Relaxed surfaces of BaSr3Si2 (Pmn21)

Miller indices refer to the conventional cell with roughly a = 5.2 Å, b = 8.3 Å, c = 9.5 Å. A slab's termination, or an adsorbate's site, needn't be the most stable one. Unless it was free, the lattice is the bulk crystal's, which may come from another functional.

A (001) slab (4 Ba, 8 Si and 12 Sr atoms), relaxed in r2SCAN with the first 12 atoms held:
24
Lattice="5.1945 0 0 0 8.3606 0 0 0 33.5745" pbc="T T F"
Sr 0 2.283 12.704
Si 2.597 8.319 13.391
Sr 2.597 5.058 13.626
Sr 0 7.528 15.134
Si 0 4.306 15.355
Ba 2.597 1.937 16.066
Sr 2.597 6.077 17.508
Si 0 0.041 18.195
Sr 0 3.302 18.43
Sr 2.597 0.833 19.939
Si 2.597 4.055 20.159
Ba 0 6.424 20.87
Sr 2.597 6.632 8.044
Sr 0 3.131 8.667
Si 0 8.33 8.782
Sr 2.597 0.95 10.372
Si 2.597 4.132 10.415
Ba 0 6.356 11.287
Sr 0 2.216 22.333
Si 2.597 0.054 23.148
Sr 2.597 5.128 23.165
Si 0 4.233 24.716
Sr 0 7.385 24.835
Ba 2.597 2.499 25.728

A (120) slab (8 Ba, 16 Si and 24 Sr atoms), relaxed in r2SCAN with the first 24 atoms held:
48
Lattice="9.6084 0 0 0 13.3353 0 0 0 27.3937" pbc="T T F"
Si 5.781 3.528 11.157
Si 8.621 10.143 11.222
Ba 6.493 0.019 11.374
Sr 7.935 6.662 11.405
Sr 8.857 2.899 11.938
Sr 5.561 9.595 11.903
Sr 4.052 6.023 12.199
Sr 0.757 12.663 12.234
Sr 3.131 2.26 12.732
Ba 1.688 8.903 12.763
Si 3.817 12.115 12.915
Si 0.977 5.394 12.98
Si 5.781 7.575 14.413
Si 8.621 0.855 14.479
Ba 6.493 4.066 14.631
Sr 7.935 10.709 14.662
Sr 5.561 0.306 15.16
Sr 8.857 6.946 15.195
Sr 0.757 3.374 15.49
Sr 4.052 10.07 15.455
Sr 3.131 6.307 15.989
Ba 1.688 12.95 16.02
Si 3.817 2.826 16.172
Si 0.977 9.441 16.237
Ba 6.289 9.396 8.041
Sr 7.96 2.758 8.348
Si 5.862 12.697 8.262
Si 8.474 6.004 8.361
Sr 5.491 5.668 8.677
Sr 8.875 12.31 8.659
Sr 3.976 1.738 8.782
Sr 0.72 8.434 8.873
Ba 1.601 4.853 9.573
Si 3.746 8.122 9.749
Sr 3.248 11.548 9.672
Si 0.984 1.377 9.784
Si 8.55 4.847 17.645
Si 5.789 11.592 17.61
Sr 8.053 1.421 17.721
Ba 6.406 8.116 17.82
Sr 5.524 4.535 18.521
Sr 8.78 11.231 18.612
Sr 4.071 0.659 18.735
Sr 0.686 7.301 18.716
Si 3.67 6.965 19.033
Sr 3.156 10.211 19.046
Si 1.058 0.272 19.131
Ba 1.485 3.573 19.353

A (010) slab (4 Ba, 8 Si and 12 Sr atoms), relaxed in r2SCAN with the first 10 atoms held:
24
Lattice="5.1945 0 0 0 9.6084 0 0 0 32.1746" pbc="T T F"
Sr 0 8.852 13.144
Si 2.597 0.987 13.936
Si 0 5.791 14.019
Sr 2.597 4.048 14.81
Ba 2.597 7.92 15.914
Sr 0 1.674 16.261
Sr 0 5.556 17.279
Si 2.597 3.827 18.032
Si 0 8.631 18.283
Sr 2.597 0.752 19.036
Sr 0 1.905 8.287
Sr 0 5.84 8.654
Si 2.597 3.738 9.429
Si 0 8.635 10.016
Sr 2.597 0.587 10.637
Sr 2.597 6.475 11.546
Ba 0 3.125 12.049
Sr 2.597 6.506 20.06
Ba 0 3.155 20.519
Sr 0 8.982 21.528
Si 2.597 0.943 22.175
Si 0 5.874 22.643
Sr 2.597 3.782 23.413
Ba 2.597 7.763 24.034

A (012) slab (6 Ba, 12 Si and 18 Sr atoms), relaxed in r2SCAN with the first 14 atoms held:
36
Lattice="5.1945 0 0 0 19.2851 0 0 0 28.374" pbc="T T F"
Sr 2.597 5.201 12.143
Sr 0 8.093 12.065
Sr 2.597 10.959 12.649
Sr 2.597 19.258 12.94
Ba 2.597 15.336 13.501
Si 2.597 7.884 13.939
Si 0 17.744 14.064
Si 2.597 2.918 14.361
Si 0 12.632 14.402
Sr 0 5.275 14.924
Sr 0 1.363 15.478
Ba 0 9.584 15.736
Sr 0 15.342 16.231
Sr 2.597 12.45 16.309
Sr 0 0.803 7.97
Sr 2.597 4.005 8.697
Sr 2.597 12.258 8.794
Ba 2.597 8.26 9.206
Si 2.597 0.9 9.698
Si 0 10.482 9.911
Si 0 5.411 10.111
Si 2.597 14.959 10.403
Sr 0 17.045 10.568
Sr 0 13.378 11.296
Ba 0 2.341 11.6
Sr 2.597 18.134 16.756
Sr 2.597 7.256 17.093
Ba 2.597 3.561 17.903
Si 0 5.749 17.946
Si 2.597 15.105 18.186
Si 0 0.15 18.575
Si 2.597 10.156 18.569
Sr 0 12.228 19.036
Sr 0 8.359 19.671
Ba 0 16.339 19.883
Sr 2.597 0.297 20.263
